Relaxed surfaces of YGdAlGaO6 (P-1)

Miller indices refer to the conventional cell with roughly a = 5.2 Å, b = 5.4 Å, c = 7.5 Å, alpha = 90.0°, beta = 90.0°, gamma = 90.2°. A slab's termination, or an adsorbate's site, needn't be the most stable one. Unless it was free, the lattice is the bulk crystal's, which may come from another functional.

A (1-12) slab (8 Al, 8 Ga, 8 Gd, 48 O and 8 Y atoms), relaxed in r2SCAN:
80
Lattice="7.5424 0 0 0.2782 10.643 0 0 0 25.6865" pbc="T T F"
O 1.9 2.138 7.865
O 5.826 5.638 7.931
O 2.053 7.48 7.878
O 5.325 0.307 7.989
O 7.508 9.114 8.377
Gd 3.924 6.659 8.729
Y 7.58 6.768 8.66
Gd 7.228 1.226 8.811
Y 3.491 1.094 8.937
O 7.333 3.51 8.86
Ga 1.803 3.691 8.858
Al 5.608 4.138 8.94
O 3.679 4.359 8.879
Ga 1.818 9.052 8.899
Al 5.789 9.445 8.991
O 3.87 9.244 9.137
O 1.493 0.145 9.794
O 5.155 2.429 9.82
O 5.898 7.73 9.842
O 1.365 5.411 9.914
O 2.071 2.78 10.539
O 1.526 8.107 10.544
O 6.223 10.377 10.467
O 5.766 4.946 10.561
O 3.645 6.543 11.009
Y 3.778 4.069 11.311
Gd 0.129 4.009 11.395
O 3.532 0.743 11.453
Al 1.694 1.205 11.485
Ga 5.452 1.28 11.468
O 7.398 1.722 11.505
Al 1.807 6.539 11.51
Ga 5.554 6.595 11.526
Gd 3.49 9.119 11.57
Y 7.387 9.029 11.77
O 7.491 6.575 11.981
O 2.091 4.969 12.521
O 5.357 8.241 12.543
O 1.557 10.296 12.513
O 5.023 2.777 12.657
O 2.254 7.659 13.029
O 1.919 2.195 13.143
O 5.72 0.14 13.173
O 5.186 5.467 13.166
O 7.328 3.861 13.706
Y 7.432 1.408 13.916
Gd 3.786 1.317 14.114
Ga 1.723 3.841 14.16
Al 5.47 3.897 14.176
O 7.421 8.713 14.182
Ga 1.825 9.157 14.217
Al 5.583 9.231 14.201
O 3.745 9.693 14.235
Gd 7.148 6.427 14.291
Y 3.498 6.368 14.375
O 3.632 3.893 14.677
O 5.751 2.329 15.142
O 1.511 5.49 15.125
O 5.206 7.656 15.147
O 1.053 0.059 15.219
O 1.378 2.706 15.844
O 5.911 5.025 15.772
O 2.121 8.007 15.866
O 5.784 10.291 15.893
O 3.406 1.192 16.549
Al 1.488 0.991 16.695
Al 1.669 6.297 16.746
Y 3.786 9.342 16.749
Ga 5.459 1.384 16.787
O 3.597 6.076 16.807
Ga 5.473 6.744 16.828
O 7.486 6.925 16.827
Gd 7.592 9.209 16.874
Y 7.239 3.669 17.025
Gd 3.353 3.777 16.957
O 7.311 1.323 17.309
O 1.952 10.129 17.697
O 5.224 2.955 17.809
O 1.451 4.797 17.755
O 5.376 8.297 17.821

A (112) slab (8 Al, 8 Ga, 8 Gd, 48 O and 8 Y atoms), relaxed in r2SCAN:
80
Lattice="7.5656 0 0 -0.2711 10.6223 0 0 0 25.7488" pbc="T T F"
O 1.671 4.83 7.921
O 1.671 10.141 7.897
O 5.589 3 7.95
O 5.676 8.319 8
O 3.814 6.441 8.401
Gd 3.761 4.085 8.649
Y 7.41 4.032 8.798
O 4.009 0.905 8.893
Ga 1.994 1.069 8.898
O 0.124 1.743 8.922
Ga 1.965 6.404 8.922
Gd 0.008 9.09 8.93
Y 3.831 9.257 8.887
Al 5.748 1.509 8.979
Al 5.529 6.811 9.008
O -0.111 6.604 9.185
O 2.053 8.142 9.818
O 5.897 10.436 9.843
O 5.444 5.089 9.863
O 2.432 2.772 9.992
O 5.098 7.775 10.464
O 1.752 0.16 10.576
O 5.538 2.325 10.593
O 2.218 5.476 10.572
O 0.131 3.924 11.045
Gd 0.015 1.438 11.368
Y 3.658 1.404 11.424
Al 1.984 3.915 11.541
O -0.027 8.731 11.463
Al 1.81 9.216 11.522
Ga 5.619 9.283 11.499
O 3.66 9.755 11.528
Ga 5.781 3.975 11.555
Y 0.313 6.488 11.599
Gd 3.936 6.402 11.787
O 3.846 3.95 12.04
O 2.203 7.677 12.549
O 1.726 2.362 12.564
O 6.036 5.626 12.562
O 6.31 0.129 12.712
O 1.537 5.075 13.036
O 6.121 2.842 13.184
O 5.373 8.15 13.199
O 1.54 10.201 13.186
O 4 1.254 13.708
Gd 3.64 9.425 13.961
Ga 2.066 1.229 14.194
Al 5.863 1.289 14.208
O 3.915 6.072 14.22
Ga 1.957 6.544 14.249
Al 5.765 6.611 14.226
Y 7.263 9.338 14.151
Y 4.188 3.801 14.325
O 0.037 7.096 14.284
Gd 0.266 3.767 14.38
O 0.15 1.281 14.703
O 2.308 2.88 15.155
O 6.095 5.044 15.172
O 5.358 10.35 15.177
O 2.478 8.051 15.284
O 5.415 2.433 15.756
O 2.403 0.115 15.885
O 1.679 5.391 15.905
O 5.523 7.684 15.93
O 0.121 9.223 16.563
Al 2.047 9.015 16.741
O 0.157 3.462 16.826
Al 2.098 3.696 16.769
Ga 5.852 4.135 16.85
Gd 0.002 6.737 16.818
Ga 5.611 9.423 16.826
O 3.838 4.3 16.854
Y 3.744 6.57 16.862
Y 0.436 1.173 16.95
Gd 4.085 1.119 17.1
O 3.761 9.385 17.347
O 1.899 7.507 17.748
O 6.176 0.375 17.827
O 2.257 2.204 17.798
O 5.904 5.686 17.851

A (11-2) slab (8 Al, 8 Ga, 8 Gd, 48 O and 8 Y atoms), relaxed in r2SCAN:
80
Lattice="7.5656 0 0 0.2771 10.6267 0 0 0 25.64" pbc="T T F"
O 5.873 10.227 7.812
O 1.899 3.076 7.92
O 5.934 4.902 7.88
O 1.95 8.412 7.938
O 3.975 6.825 8.371
Gd 4.022 9.184 8.583
Y 7.699 9.252 8.743
O 3.926 1.766 8.846
Y 4.065 4.029 8.834
O 0.215 0.916 8.858
Ga 5.746 1.156 8.867
Al 1.997 1.597 8.91
Gd 0.275 4.18 8.884
Ga 5.797 6.471 8.911
Al 2.21 6.892 8.924
O 0.259 6.687 9.124
O 2.315 5.18 9.721
O 5.701 8.232 9.845
O 6.173 2.872 9.863
O 2.712 10.553 9.882
O 5.369 5.425 10.427
O 1.764 2.43 10.509
O 2.476 7.739 10.502
O 5.531 0.263 10.554
O 0.328 9.342 10.997
Gd 7.555 1.2 11.307
Y 3.677 1.235 11.38
Al 5.876 3.984 11.447
O 0.17 4.544 11.427
O 4.002 3.495 11.489
Ga 2.082 4.057 11.476
Al 6.051 9.298 11.489
Ga 2.257 9.364 11.491
Y 0.576 6.783 11.569
Gd 4.223 6.854 11.713
O 4.194 9.315 11.969
O 6.298 7.691 12.441
O 1.715 0.335 12.566
O 6.305 2.556 12.601
O 2.485 5.628 12.567
O 1.809 8.141 13.038
O 5.628 5.068 13.073
O 6.399 10.362 13.073
O 1.816 3.006 13.198
O 3.92 1.381 13.67
Gd 3.891 3.843 13.927
Ga 5.857 1.332 14.149
Y 7.538 3.914 14.071
Al 2.063 1.399 14.151
O 0.379 6.153 14.212
Ga 6.032 6.64 14.164
Al 2.238 6.713 14.193
O 4.112 7.202 14.151
Gd 0.559 9.497 14.333
Y 4.437 9.462 14.26
O 0.22 1.355 14.643
O 5.638 2.958 15.137
O 6.35 8.266 15.131
O 2.583 10.434 15.086
O 2.745 5.272 15.213
O 5.402 0.144 15.757
O 2.413 2.465 15.794
O 1.941 7.825 15.777
O 5.799 5.517 15.918
O 0.289 4.009 16.515
Al 5.904 3.805 16.716
Ga 2.317 4.226 16.729
Al 6.117 9.1 16.73
Gd 0.274 6.517 16.756
Y 4.05 6.668 16.806
O 4.188 8.931 16.794
Ga 2.368 9.541 16.773
O 0.333 9.781 16.781
Y 0.415 1.445 16.897
Gd 4.092 1.513 17.057
O 4.139 3.873 17.269
O 6.164 2.285 17.702
O 6.214 7.62 17.72
O 2.241 0.47 17.828
O 2.18 5.795 17.759

A (010) slab (4 Al, 4 Ga, 4 Gd, 24 O and 4 Y atoms), relaxed in r2SCAN with the first 16 atoms held:
40
Lattice="5.2435 0 0 -0.0001 7.4878 0 0 0 25.7947" pbc="T T F"
Gd 2.523 1.866 11.216
O 0.44 5.648 11.363
Ga 5.218 3.739 11.528
Al 5.218 7.483 11.528
O 4.753 1.83 11.693
Gd 2.67 5.613 11.84
O 1.499 0.341 12.614
O 1.55 3.378 12.667
O 4.186 7.108 13.128
O 4.131 4.103 13.176
Y 0.044 1.868 13.925
O 2.089 5.573 14.121
Al 2.588 3.738 14.247
Ga 2.588 7.481 14.247
O 3.088 1.902 14.373
Y 5.132 5.607 14.569
O 4.281 3.891 7.949
O 4.335 7.361 7.891
Y 5.09 1.89 8.527
O 2.137 5.562 8.63
O 2.874 1.918 8.816
Al 2.743 3.83 8.917
Ga 2.728 7.383 8.874
Y 5.205 5.612 9.01
O 1.082 3.407 9.826
O 1.046 0.356 9.88
O 3.619 4.043 10.491
O 3.681 7.182 10.518
O 1.037 3.401 15.245
O 0.973 0.33 15.27
O 3.651 4.095 15.887
O 3.686 7.15 15.94
Al 0.091 0.086 16.833
Gd 2.54 1.864 16.769
Ga 0.076 3.631 16.877
O 0.243 5.66 16.898
O 4.745 1.812 17.151
Gd 2.468 5.63 17.313
O 1.595 0.135 17.854
O 1.643 3.618 17.917

A (1-12) slab (12 Al, 12 Ga, 12 Gd, 72 O and 12 Y atoms), relaxed in r2SCAN with the first 48 atoms held:
120
Lattice="7.5424 0 0 0.2782 10.643 0 0 0 31.0057" pbc="T T F"
O 2.119 4.987 12.56
O 5.39 8.225 12.553
O 1.523 10.304 12.551
O 5.018 2.777 12.677
O 2.259 7.66 13.009
O 5.754 0.133 13.136
O 1.887 2.212 13.133
O 5.158 5.45 13.127
O 7.314 3.868 13.674
Y 7.45 1.414 13.978
Gd 3.776 1.329 14.057
Ga 1.684 3.875 14.173
Al 5.455 3.875 14.173
O 7.434 8.707 14.171
Ga 1.823 9.197 14.173
Al 5.594 9.197 14.173
O 3.755 9.687 14.175
Gd 7.135 6.421 14.289
Y 3.461 6.336 14.368
O 3.597 3.883 14.673
O 5.753 2.301 15.219
O 1.481 5.538 15.213
O 5.156 7.617 15.211
O 1.109 0.091 15.337
O 5.893 4.973 15.669
O 1.25 2.763 15.787
O 2.124 8.09 15.795
O 5.799 10.169 15.793
O 3.405 1.181 16.333
Y 3.819 9.371 16.638
Gd 7.688 9.286 16.717
Al 1.547 1.189 16.833
Ga 5.318 1.189 16.833
O 3.525 6.02 16.83
Al 1.686 6.51 16.833
Ga 5.457 6.51 16.833
O 7.389 7.001 16.835
Gd 3.226 3.735 16.948
Y 7.095 3.65 17.028
O 7.231 1.196 17.332
O 5.115 2.852 17.872
O 1.248 4.931 17.87
O 2.122 10.257 17.879
O 5.021 8.047 17.996
O 1.984 2.287 18.328
O 4.883 0.077 18.446
O 5.758 5.404 18.455
O 1.89 7.482 18.453
O 1.904 2.121 7.878
O 5.832 5.638 7.927
O 2.052 7.474 7.878
O 5.327 0.31 7.985
O 7.513 9.113 8.378
Gd 3.928 6.655 8.722
Y 7.585 6.76 8.667
Gd 7.232 1.225 8.82
O 7.341 3.51 8.851
Ga 1.814 3.683 8.86
Al 5.614 4.135 8.933
O 3.685 4.356 8.871
Ga 1.824 9.049 8.899
Y 3.498 1.088 8.954
Al 5.79 9.443 8.978
O 3.87 9.243 9.13
O 1.491 0.136 9.818
O 5.158 2.429 9.832
O 5.903 7.731 9.844
O 1.378 5.408 9.926
O 2.083 2.784 10.544
O 1.531 8.109 10.542
O 6.203 10.372 10.457
O 5.777 4.941 10.55
O 3.652 6.547 10.997
Y 3.791 4.079 11.318
Gd 0.139 4.005 11.392
O 3.524 0.741 11.471
Al 1.683 1.213 11.494
Ga 5.471 1.274 11.48
O 7.397 1.724 11.482
Al 1.813 6.543 11.512
Ga 5.561 6.581 11.523
Gd 3.508 9.111 11.572
Y 7.383 9.035 11.749
O 7.497 6.564 11.983
O 7.326 9.143 19.023
Y 7.439 6.673 19.257
Gd 3.772 6.596 19.433
O 7.147 3.34 19.524
Ga 1.532 3.791 19.526
Al 5.319 3.851 19.512
O 3.479 4.323 19.535
Ga 1.72 9.126 19.483
Al 5.467 9.164 19.494
Gd 6.863 1.059 19.613
Y 3.211 0.985 19.687
O 3.628 9.16 20.009
O 1.225 0.123 20.455
O 4.919 2.28 20.461
O 1.077 5.336 20.549
O 5.75 7.598 20.464
O 5.902 10.299 21.08
O 1.844 2.636 21.174
O 5.511 4.928 21.188
O 1.378 7.977 21.162
O 3.41 6.464 21.875
Al 1.49 6.264 22.028
O 3.317 0.708 22.134
Al 1.388 0.929 22.072
Ga 5.188 1.381 22.146
Y 3.504 3.976 22.052
Ga 5.456 6.658 22.107
O 7.203 1.554 22.155
Gd 7.313 3.839 22.185
Y 7.237 8.947 22.339
Gd 3.353 9.053 22.284
O 7.31 6.595 22.628
O 1.675 4.754 23.021
O 5.097 2.943 23.128
O 5.228 8.234 23.128
O 1.448 10.07 23.079

A (112) slab (12 Al, 12 Ga, 12 Gd, 72 O and 12 Y atoms), relaxed in r2SCAN with the first 48 atoms held:
120
Lattice="7.5656 0 0 -0.2711 10.6223 0 0 0 31.062" pbc="T T F"
O 1.683 2.383 12.605
O 6.003 5.601 12.586
O 2.241 7.688 12.591
O 6.324 0.129 12.746
O 1.522 5.077 13.003
O 6.162 2.823 13.144
O 5.334 8.14 13.158
O 1.572 10.227 13.163
O 4.016 1.266 13.676
Gd 3.615 9.426 14.014
Y 7.286 9.351 14.083
Ga 2.1 1.266 14.203
Al 5.883 1.266 14.203
O 3.904 6.062 14.201
Ga 1.964 6.578 14.203
Al 5.747 6.578 14.203
O 0.025 7.093 14.204
Y 4.209 3.804 14.323
Gd 0.314 3.729 14.392
O 0.184 1.267 14.729
O 2.357 2.928 15.242
O 6.161 5.015 15.248
O 5.332 10.332 15.261
O 2.407 8.078 15.402
O 5.442 2.404 15.66
O 2.517 0.15 15.801
O 1.688 5.467 15.814
O 5.491 7.554 15.82
O 0.099 9.215 16.333
Y 3.64 6.678 16.739
Gd -0.031 6.753 16.67
O 0.259 3.389 16.858
Al 2.102 3.904 16.859
Ga 5.884 3.904 16.859
O 3.944 4.42 16.861
Al 1.966 9.216 16.859
Ga 5.749 9.216 16.859
Y 0.563 1.131 16.979
Gd 4.234 1.056 17.048
O 3.833 9.216 17.386
O 6.277 0.255 17.899
O 2.515 2.342 17.904
O 1.686 7.659 17.918
O 6.327 5.405 18.059
O 1.525 10.353 18.316
O 5.608 2.794 18.471
O 1.846 4.881 18.476
O 6.166 8.099 18.457
O 5.576 3.004 7.948
O 1.669 4.827 7.921
O 1.666 10.123 7.906
O 5.674 8.326 7.997
O 3.804 6.454 8.407
Gd 3.751 4.087 8.66
Y 7.403 4.03 8.786
O 4 0.9 8.883
Ga 1.985 1.062 8.894
O 0.116 1.74 8.909
Ga 1.951 6.405 8.925
Gd 0.001 9.09 8.949
Y 3.824 9.252 8.891
Al 5.738 1.507 8.972
Al 5.526 6.815 8.996
O -0.111 6.607 9.179
O 2.053 8.14 9.849
O 5.437 5.096 9.866
O 5.895 10.439 9.86
O 2.418 2.767 10.004
O 5.117 7.774 10.455
O 1.742 0.163 10.573
O 5.523 2.319 10.582
O 2.211 5.478 10.568
O 0.12 3.928 11.023
Gd 0.001 1.446 11.365
Y 3.644 1.4 11.422
Al 1.972 3.922 11.542
O -0.019 8.732 11.495
Al 1.823 9.222 11.525
Ga 5.598 9.279 11.513
O 3.664 9.76 11.515
Ga 5.776 3.958 11.555
Y 0.287 6.48 11.611
Gd 3.94 6.405 11.763
O 3.838 3.937 12.042
O 4.011 6.545 19.02
Gd 3.909 4.077 19.298
O 4.185 0.722 19.548
Ga 2.251 1.203 19.548
Al 6.026 1.26 19.537
Y -0.003 4.002 19.451
Ga 2.073 6.524 19.507
Al 5.877 6.56 19.52
O 0.303 1.75 19.567
Y 4.204 9.081 19.64
Gd 0.282 9.036 19.696
O 0.163 6.554 20.039
O 5.637 5.004 20.495
O 2.325 8.163 20.48
O 6.107 10.319 20.489
O 2.732 2.708 20.607
O 5.432 7.715 21.059
O 1.954 0.043 21.202
O 5.796 2.342 21.213
O 2.411 5.385 21.196
O 0.394 3.874 21.883
Gd 0.283 1.392 22.112
Al 2.323 3.667 22.066
Ga 5.897 4.076 22.136
Al 2.111 8.975 22.09
Y 4.024 1.229 22.17
O 0.167 8.742 22.154
Ga 5.864 9.42 22.168
O 3.849 9.581 22.18
Y 0.446 6.451 22.275
Gd 4.098 6.395 22.402
O 4.045 4.029 22.656
O 2.175 2.156 23.065
O 6.18 5.655 23.141
O 2.273 7.478 23.114
O 6.184 0.359 23.157
